Relaxed structures from a DFT study of MoCp(CO) adsorbed on Mo(321)

They can include metastable forms and reference structures, such as a clean host or a free molecule. Learned potentials proposed many of the starting structures, and made any amorphous part.

A slab (C6H5Mo67O), relaxed in rev-vdW-DF2 with the first 30 atoms held:
79
Lattice="9.9571 0 0 -1.9914 11.1768 0 0 0 25" pbc="T T F"
Mo 0 0 6
Mo 7.966 1.863 6
Mo 5.974 3.726 6
Mo 3.983 5.588 6
Mo 1.991 7.451 6
Mo 0 9.314 6
Mo 2.987 0.532 6.841
Mo 0.996 2.395 6.841
Mo 8.961 4.258 6.841
Mo 6.97 6.121 6.841
Mo 4.978 7.983 6.841
Mo 2.987 9.846 6.841
Mo 5.974 1.065 7.683
Mo 3.983 2.927 7.683
Mo 1.991 4.79 7.683
Mo 0 6.653 7.683
Mo 7.966 8.516 7.683
Mo 5.974 10.379 7.683
Mo 8.961 1.597 8.525
Mo 6.97 3.46 8.525
Mo 4.978 5.322 8.525
Mo 2.987 7.185 8.525
Mo 0.996 9.048 8.525
Mo -0.996 10.911 8.525
Mo 3.983 0.266 9.366
Mo 1.991 2.129 9.366
Mo 0 3.992 9.366
Mo 7.966 5.854 9.366
Mo 5.974 7.717 9.366
Mo 3.983 9.58 9.366
Mo 6.992 0.797 10.208
Mo 4.981 2.661 10.223
Mo 3.003 4.518 10.198
Mo 1.003 6.396 10.201
Mo -0.969 8.241 10.221
Mo 6.993 10.112 10.21
Mo 0.044 1.305 11.061
Mo 8.006 3.169 11.056
Mo 6.018 5.038 11.063
Mo 4.02 6.897 11.074
Mo 2.022 8.748 11.063
Mo 0.052 10.609 11.058
Mo 3.007 1.875 11.935
Mo 1.005 3.714 11.894
Mo -0.983 5.591 11.891
Mo 7.017 7.453 11.875
Mo 5.025 9.283 11.908
Mo 3.023 11.13 11.895
Mo 6.012 2.351 12.74
Mo 1.994 6.074 12.697
Mo 7.98 0.527 12.753
Mo 0.04 7.978 12.846
Mo 7.988 9.857 12.75
Mo 4.062 4.232 12.866
Mo 0.959 1.004 13.48
Mo 8.941 2.947 13.486
Mo 7.011 4.811 13.472
Mo 4.982 6.664 13.53
Mo 1.021 10.472 13.496
Mo 2.974 8.455 13.622
Mo 7.835 7.204 14.228
Mo 5.963 9.023 14.243
Mo 3.993 10.916 14.212
Mo 4.063 1.599 14.285
Mo 1.734 3.378 14.336
Mo 0.046 5.341 14.334
C 3.703 4.052 14.956
C 1.018 8.704 15.009
Mo 2.793 5.884 15.095
C -0.039 7.608 15.241
H 0.623 9.724 15.364
O 3.547 2.985 15.764
H -0.93 8.073 15.771
C 2.218 8.302 15.816
C 0.653 6.581 16.122
H 2.851 9.074 16.265
C 1.91 7.122 16.611
H 0.046 5.955 16.796
H 2.3 6.956 17.619

A slab (C6H5Mo67O), relaxed in rev-vdW-DF2 with the first 30 atoms held:
79
Lattice="9.9571 0 0 -1.9914 11.1768 0 0 0 25" pbc="T T F"
Mo 0 0 6
Mo 7.966 1.863 6
Mo 5.974 3.726 6
Mo 3.983 5.588 6
Mo 1.991 7.451 6
Mo 0 9.314 6
Mo 2.987 0.532 6.841
Mo 0.996 2.395 6.841
Mo 8.961 4.258 6.841
Mo 6.97 6.121 6.841
Mo 4.978 7.983 6.841
Mo 2.987 9.846 6.841
Mo 5.974 1.065 7.683
Mo 3.983 2.927 7.683
Mo 1.991 4.79 7.683
Mo 0 6.653 7.683
Mo 7.966 8.516 7.683
Mo 5.974 10.379 7.683
Mo 8.961 1.597 8.525
Mo 6.97 3.46 8.525
Mo 4.978 5.322 8.525
Mo 2.987 7.185 8.525
Mo 0.996 9.048 8.525
Mo -0.996 10.911 8.525
Mo 3.983 0.266 9.366
Mo 1.991 2.129 9.366
Mo 0 3.992 9.366
Mo 7.966 5.854 9.366
Mo 5.974 7.717 9.366
Mo 3.983 9.58 9.366
Mo 6.988 0.795 10.22
Mo 5 2.654 10.219
Mo 3.013 4.509 10.205
Mo 1.005 6.38 10.186
Mo -0.975 8.245 10.223
Mo 6.985 10.111 10.216
Mo 0.032 1.308 11.069
Mo 8.004 3.169 11.077
Mo 6.014 5.043 11.086
Mo 4.025 6.906 11.084
Mo 2.024 8.75 11.072
Mo 0.038 10.622 11.065
Mo 3.03 1.846 11.911
Mo 1.025 3.679 11.887
Mo -0.981 5.575 11.9
Mo 7.014 7.451 11.901
Mo 5.023 9.296 11.906
Mo 3.023 11.14 11.92
Mo 2.004 6.067 12.643
Mo 7.968 0.536 12.775
Mo 5.999 2.394 12.775
Mo 4.041 4.242 12.802
Mo 0.038 7.998 12.768
Mo 7.989 9.874 12.769
Mo 0.953 1.065 13.501
Mo 8.971 2.927 13.508
Mo 7.008 4.825 13.497
Mo 0.976 10.463 13.481
Mo 4.956 6.656 13.559
Mo 2.899 8.482 13.616
Mo 3.958 1.576 14.245
Mo 0.072 5.33 14.236
Mo 7.892 7.257 14.226
Mo 5.934 9.038 14.226
Mo 3.94 10.876 14.227
Mo 2.015 3.455 14.26
C 1.376 7.232 14.557
Mo 2.875 5.876 15.149
O 0.059 7.322 15.075
H 4.909 4.066 16.611
H 5.356 6.715 16.806
C 4.164 4.82 16.853
C 4.398 6.22 16.939
C 2.778 4.581 17.106
H 2.297 3.606 17.184
C 3.158 6.854 17.259
C 2.158 5.846 17.366
H 3.002 7.923 17.38
H 1.109 6.008 17.603

A slab (C6H5Mo67O), relaxed in rev-vdW-DF2 with the first 30 atoms held:
79
Lattice="9.9571 0 0 -1.9914 11.1768 0 0 0 25" pbc="T T F"
Mo 0 0 6
Mo 7.966 1.863 6
Mo 5.974 3.726 6
Mo 3.983 5.588 6
Mo 1.991 7.451 6
Mo 0 9.314 6
Mo 2.987 0.532 6.841
Mo 0.996 2.395 6.841
Mo 8.961 4.258 6.841
Mo 6.97 6.121 6.841
Mo 4.978 7.983 6.841
Mo 2.987 9.846 6.841
Mo 5.974 1.065 7.683
Mo 3.983 2.927 7.683
Mo 1.991 4.79 7.683
Mo 0 6.653 7.683
Mo 7.966 8.516 7.683
Mo 5.974 10.379 7.683
Mo 8.961 1.597 8.525
Mo 6.97 3.46 8.525
Mo 4.978 5.322 8.525
Mo 2.987 7.185 8.525
Mo 0.996 9.048 8.525
Mo -0.996 10.911 8.525
Mo 3.983 0.266 9.366
Mo 1.991 2.129 9.366
Mo 0 3.992 9.366
Mo 7.966 5.854 9.366
Mo 5.974 7.717 9.366
Mo 3.983 9.58 9.366
Mo 6.988 0.79 10.207
Mo 4.999 2.664 10.216
Mo 3.005 4.519 10.219
Mo 1.015 6.372 10.211
Mo -0.979 8.232 10.2
Mo 6.989 10.101 10.216
Mo 2.03 8.757 11.046
Mo 0.036 1.304 11.056
Mo 7.999 3.17 11.067
Mo 6.008 5.063 11.102
Mo 4.023 6.902 11.08
Mo 0.044 10.618 11.063
Mo 3.025 1.825 11.903
Mo 1.032 3.69 11.906
Mo -0.962 5.559 11.907
Mo 7.013 7.435 11.887
Mo 5.037 9.278 11.894
Mo 3.032 11.167 11.906
Mo 4.008 4.223 12.749
Mo -0.004 7.991 12.704
Mo 7.988 0.528 12.772
Mo 5.999 2.398 12.762
Mo 2.025 6.084 12.784
Mo 7.985 9.835 12.751
Mo 0.973 1.064 13.47
Mo 8.921 2.911 13.493
Mo 6.984 4.838 13.509
Mo 2.993 8.597 13.497
Mo 0.967 10.357 13.547
Mo 4.915 6.663 13.678
Mo 3.969 1.54 14.215
Mo 1.943 3.392 14.236
Mo 5.978 9.028 14.185
Mo 3.964 10.928 14.234
Mo 0.025 5.218 14.264
Mo 8.043 7.166 14.261
C 2.864 6.811 14.908
Mo 1.018 7.622 15.146
O 3.88 6.273 15.49
H -0.302 10.149 16.31
H 8.065 7.975 16.426
C -0.792 7.967 16.576
C 0.018 9.155 16.618
C -0.014 6.884 17.126
C 1.286 8.799 17.158
H -0.372 5.873 17.308
H 2.126 9.473 17.298
C 1.268 7.402 17.462
H 2.101 6.828 17.862

A slab (C6H5Mo67O), relaxed in rev-vdW-DF2 with the first 30 atoms held:
79
Lattice="9.9571 0 0 -1.9914 11.1768 0 0 0 25" pbc="T T F"
Mo 0 0 6
Mo 7.966 1.863 6
Mo 5.974 3.726 6
Mo 3.983 5.588 6
Mo 1.991 7.451 6
Mo 0 9.314 6
Mo 2.987 0.532 6.841
Mo 0.996 2.395 6.841
Mo 8.961 4.258 6.841
Mo 6.97 6.121 6.841
Mo 4.978 7.983 6.841
Mo 2.987 9.846 6.841
Mo 5.974 1.065 7.683
Mo 3.983 2.927 7.683
Mo 1.991 4.79 7.683
Mo 0 6.653 7.683
Mo 7.966 8.516 7.683
Mo 5.974 10.379 7.683
Mo 8.961 1.597 8.525
Mo 6.97 3.46 8.525
Mo 4.978 5.322 8.525
Mo 2.987 7.185 8.525
Mo 0.996 9.048 8.525
Mo -0.996 10.911 8.525
Mo 3.983 0.266 9.366
Mo 1.991 2.129 9.366
Mo 0 3.992 9.366
Mo 7.966 5.854 9.366
Mo 5.974 7.717 9.366
Mo 3.983 9.58 9.366
Mo 6.992 0.788 10.211
Mo 4.995 2.651 10.217
Mo 3.018 4.511 10.23
Mo 1.011 6.387 10.189
Mo -0.993 8.248 10.209
Mo 6.987 10.115 10.216
Mo 0.047 1.314 11.063
Mo 8.008 3.173 11.072
Mo 6.006 5.034 11.086
Mo 4.038 6.893 11.084
Mo 2.029 8.77 11.062
Mo 0.046 10.627 11.072
Mo 3.016 1.85 11.909
Mo 1.008 3.709 11.912
Mo -0.964 5.585 11.885
Mo 7.002 7.425 11.915
Mo 5.025 9.267 11.906
Mo 3.027 11.118 11.91
Mo 1.979 6.095 12.622
Mo 6.025 2.333 12.722
Mo -0.024 7.994 12.734
Mo 7.997 0.518 12.771
Mo 4.01 4.242 12.828
Mo 7.983 9.876 12.759
Mo 0.998 1.076 13.512
Mo 8.983 2.925 13.485
Mo 6.965 4.742 13.537
Mo 0.953 10.431 13.538
Mo 2.943 8.513 13.584
Mo 4.946 6.607 13.672
Mo 4.06 1.521 14.227
Mo -0.02 5.439 14.241
Mo 7.86 7.214 14.223
Mo 5.936 9.04 14.229
Mo 3.997 10.877 14.247
Mo 2.051 3.489 14.331
C 1.228 7.218 14.562
O 1.125 8.613 14.772
Mo 2.76 5.977 15.093
C 5.255 4.633 15.192
C 4.208 3.51 15.413
H 6.317 4.214 15.391
H 4.765 2.562 15.793
C 4.875 5.713 16.139
C 3.242 4.054 16.41
H 5.572 6.487 16.458
C 3.75 5.304 16.933
H 2.581 3.409 16.997
H 3.413 5.788 17.85
